Relaxed structures: R-3m RbDyS2(11-20) on Pnma Ca2Ge(001)

2 cells of RbDyS2(11-20) on 3 of Ca2Ge(001), with [2-201] along [1-10]; the film is strained by +3.4% and +0.1% in the plane and −0.8% along its normal. The learned potential PET-MAD placed the film on the substrate, for up to three pairs of terminations. DFT then relaxed up to 6 Å on each side of the interface, with the rest of the substrate held and the rest of the film rigid, and the same atoms of each slab alone.

The interface (60 Ca, 18 Dy, 30 Ge, 18 Rb and 36 S atoms), relaxed in r2SCAN+rVV10:
162
Lattice="4.8228 7.6155 0 -9.6456 7.6155 0 0 0 53.76" pbc="T T F"
Ca -1.206 3.532 7.144
Ca -6.029 11.148 7.144
Ca -1.206 11.148 7.144
Ge 1.203 1.95 7.803
Ca -3.626 6.615 7.803
Ca 1.197 6.615 7.803
Ge -3.62 9.566 7.803
Ge 1.203 9.566 7.803
Ca -3.626 14.23 7.803
Ca -1.208 1.082 9.305
Ca -6.031 8.698 9.305
Ca -1.208 8.698 9.305
Ge -6.037 5.694 9.428
Ge -1.214 5.694 9.428
Ge -6.037 13.31 9.428
Ca -3.619 3.701 10.194
Ca 1.204 3.701 10.194
Ca -3.619 11.317 10.194
Ca -8.437 7.516 11.474
Ca -3.615 7.516 11.474
Ca 1.208 7.516 11.474
Ge -1.206 1.931 12.153
Ge -6.029 9.546 12.153
Ge -1.206 9.546 12.153
Ca -6.029 4.983 12.394
Ca -1.206 4.983 12.394
Ca -6.029 12.598 12.394
Ca 1.206 2.633 13.767
Ca -3.617 10.248 13.767
Ca 1.206 10.248 13.767
Ge -3.617 5.685 14.008
Ge 1.206 5.685 14.008
Ge -3.617 13.3 14.008
Ca -6.029 7.756 14.685
Ca -1.206 7.756 14.685
Ca 3.617 7.756 14.685
Ca -1.206 3.948 15.975
Ca -6.029 11.564 15.975
Ca -1.206 11.564 15.975
Ge -8.44 9.493 16.652
Ge -3.617 9.493 16.652
Ge 1.206 9.493 16.652
Ca -3.617 6.44 16.893
Ca 1.206 6.44 16.893
Ca -3.617 14.056 16.893
Ca -1.206 1.175 18.266
Ca -6.029 8.79 18.266
Ca -1.206 8.79 18.266
Ge -6.029 5.738 18.507
Ge -1.206 5.738 18.507
Ge 3.617 5.738 18.507
Ca -3.617 3.667 19.184
Ca 1.206 3.667 19.184
Ca -3.617 11.283 19.184
Ca -8.44 7.475 20.474
Ca -3.617 7.475 20.474
Ca 1.206 7.475 20.474
Ge -1.206 1.931 21.151
Ge -6.029 9.546 21.151
Ge -1.206 9.546 21.151
Ca -6.029 4.983 21.392
Ca -1.206 4.983 21.392
Ca -6.029 12.598 21.392
Ca 1.206 2.633 22.766
Ca -3.617 10.248 22.766
Ca 1.206 10.248 22.766
Ge -3.617 5.685 23.006
Ge 1.206 5.685 23.006
Ge -3.617 13.3 23.006
Ca 3.59 7.754 23.631
Ca -1.119 7.742 23.701
Ca -6.128 7.712 23.78
Ca -1.245 11.688 24.798
Ca -1.231 3.855 24.973
Ca -5.981 11.422 25.059
Ge -3.427 9.655 25.611
Ca -3.564 6.741 25.733
Ge 1.278 9.343 25.702
Ge 1.122 1.879 25.784
Ca -3.736 14.084 25.902
Ca 1.26 6.271 25.957
Ge -6.021 5.994 27.035
Ge -1.294 5.722 27.267
Ca -1.14 8.711 27.315
Ca -5.701 8.891 27.429
Ca 3.51 8.465 27.504
Ca -3.84 4.174 27.624
Ge -5.91 12.725 27.841
Ca -3.103 11.453 28.056
Ca 0.738 3.779 28.226
S -0.768 11.081 29.795
Rb -8.228 7.02 29.959
S -3.893 9.461 30.003
S -0.907 1.712 30.128
Rb -1.213 6.778 30.429
Dy -5.951 11.203 30.432
Dy -3.288 2.673 30.723
S 1.273 4.742 30.707
Rb -4.817 6.727 31.67
Dy -2.298 10.468 32.128
S -7.044 9.262 32.179
Dy 0.252 3.015 32.334
S -2.317 4.424 32.348
Rb 2.807 6.893 32.279
S -4.45 12.211 32.348
S 0.194 8.955 32.481
S -1.054 11.997 34.15
S -3.454 9.084 34.176
S -1.035 1.545 34.323
Rb -1.036 6.713 34.327
Rb -8.154 6.85 34.278
Dy -5.827 10.593 34.287
Dy -3.462 2.983 34.379
S 1.449 4.443 34.363
Dy 0.192 2.971 36.283
S -2.213 4.432 36.283
Rb -4.631 6.78 36.283
Rb 2.603 6.78 36.283
S -7.049 9.129 36.284
S 0.185 9.129 36.284
Dy -2.22 10.587 36.283
S -4.624 12.047 36.283
S -1.02 1.513 38.289
Dy -3.425 2.971 38.288
S 1.404 4.432 38.288
Rb -8.248 6.78 38.288
Rb -1.014 6.78 38.288
S -3.432 9.129 38.289
Dy -5.837 10.587 38.288
S -1.007 12.047 38.288
Dy 0.192 2.971 40.292
S -2.213 4.432 40.292
Rb -4.631 6.78 40.292
Rb 2.603 6.78 40.292
S -7.049 9.129 40.293
S 0.185 9.129 40.293
Dy -2.22 10.587 40.292
S -4.624 12.047 40.292
Dy -3.426 2.973 42.23
Dy -5.837 10.588 42.23
S -1.031 1.538 42.318
S 1.415 4.405 42.316
Rb -8.245 6.779 42.269
Rb -1.011 6.779 42.269
S -3.443 9.153 42.318
S -0.997 12.021 42.316
S -2.163 4.523 44.267
S -7.098 9.034 44.27
S 0.136 9.034 44.27
S -4.574 12.139 44.267
Rb -4.629 6.78 44.41
Rb 2.605 6.78 44.41
Dy 0.193 2.972 44.464
Dy -2.219 10.588 44.464
Dy -3.426 2.972 45.933
Dy -5.838 10.587 45.933
S 1.614 4.348 46.35
S -0.797 11.964 46.35
S -1.225 1.601 46.354
S -3.637 9.216 46.354
Rb -8.252 6.781 46.61
Rb -1.018 6.781 46.61

The strained slab of R-3m RbDyS2(11-20) alone (18 Dy, 18 Rb and 36 S atoms), relaxed in r2SCAN+rVV10:
72
Lattice="4.8228 7.6155 0 -9.6456 7.6155 0 0 0 30.24" pbc="T T F"
Rb -8.253 6.792 6.803
Rb -1.019 6.792 6.803
S -1.219 1.617 7.077
S 1.609 4.349 7.077
S -3.631 9.232 7.077
S -0.803 11.964 7.077
Dy -3.423 2.982 7.495
Dy -5.835 10.597 7.495
Dy 0.194 2.983 8.951
Rb -4.628 6.79 9.008
Rb 2.606 6.79 9.008
Dy -2.217 10.598 8.951
S -2.17 4.525 9.153
S -7.088 9.054 9.153
S 0.147 9.054 9.153
S -4.582 12.14 9.153
S -1.026 1.548 11.101
S 1.413 4.415 11.102
Rb -8.245 6.79 11.143
Rb -1.011 6.79 11.143
S -3.437 9.164 11.101
S -0.998 12.031 11.102
Dy -3.424 2.983 11.194
Dy -5.835 10.598 11.194
Dy 0.193 2.981 13.115
S -2.212 4.442 13.116
Rb -4.63 6.791 13.115
Rb 2.604 6.791 13.115
S -7.048 9.139 13.116
S 0.187 9.139 13.116
Dy -2.218 10.597 13.115
S -4.623 12.057 13.116
S -1.019 1.523 15.121
Dy -3.424 2.981 15.12
S 1.405 4.442 15.12
Rb -8.247 6.791 15.12
Rb -1.013 6.791 15.12
S -3.43 9.139 15.121
Dy -5.835 10.597 15.12
S -1.006 12.057 15.12
Dy 0.193 2.981 17.124
S -2.212 4.442 17.124
Rb -4.63 6.791 17.124
Rb 2.604 6.791 17.124
S -7.048 9.139 17.125
S 0.187 9.139 17.125
Dy -2.218 10.597 17.124
S -4.623 12.057 17.124
Dy -3.425 2.983 19.062
S 1.416 4.415 19.148
Rb -8.243 6.789 19.101
Rb -1.009 6.789 19.101
Dy -5.836 10.598 19.062
S -0.995 12.031 19.148
S -1.03 1.548 19.15
S -3.441 9.163 19.15
S -2.162 4.533 21.099
S -7.097 9.044 21.102
S 0.137 9.044 21.102
S -4.573 12.149 21.099
Rb -4.628 6.79 21.242
Rb 2.606 6.79 21.242
Dy 0.194 2.983 21.296
Dy -2.217 10.598 21.296
Dy -3.425 2.982 22.765
Dy -5.836 10.597 22.765
S -1.224 1.611 23.186
S 1.616 4.358 23.182
S -3.635 9.226 23.186
S -0.796 11.974 23.182
Rb -8.251 6.791 23.442
Rb -1.016 6.791 23.442
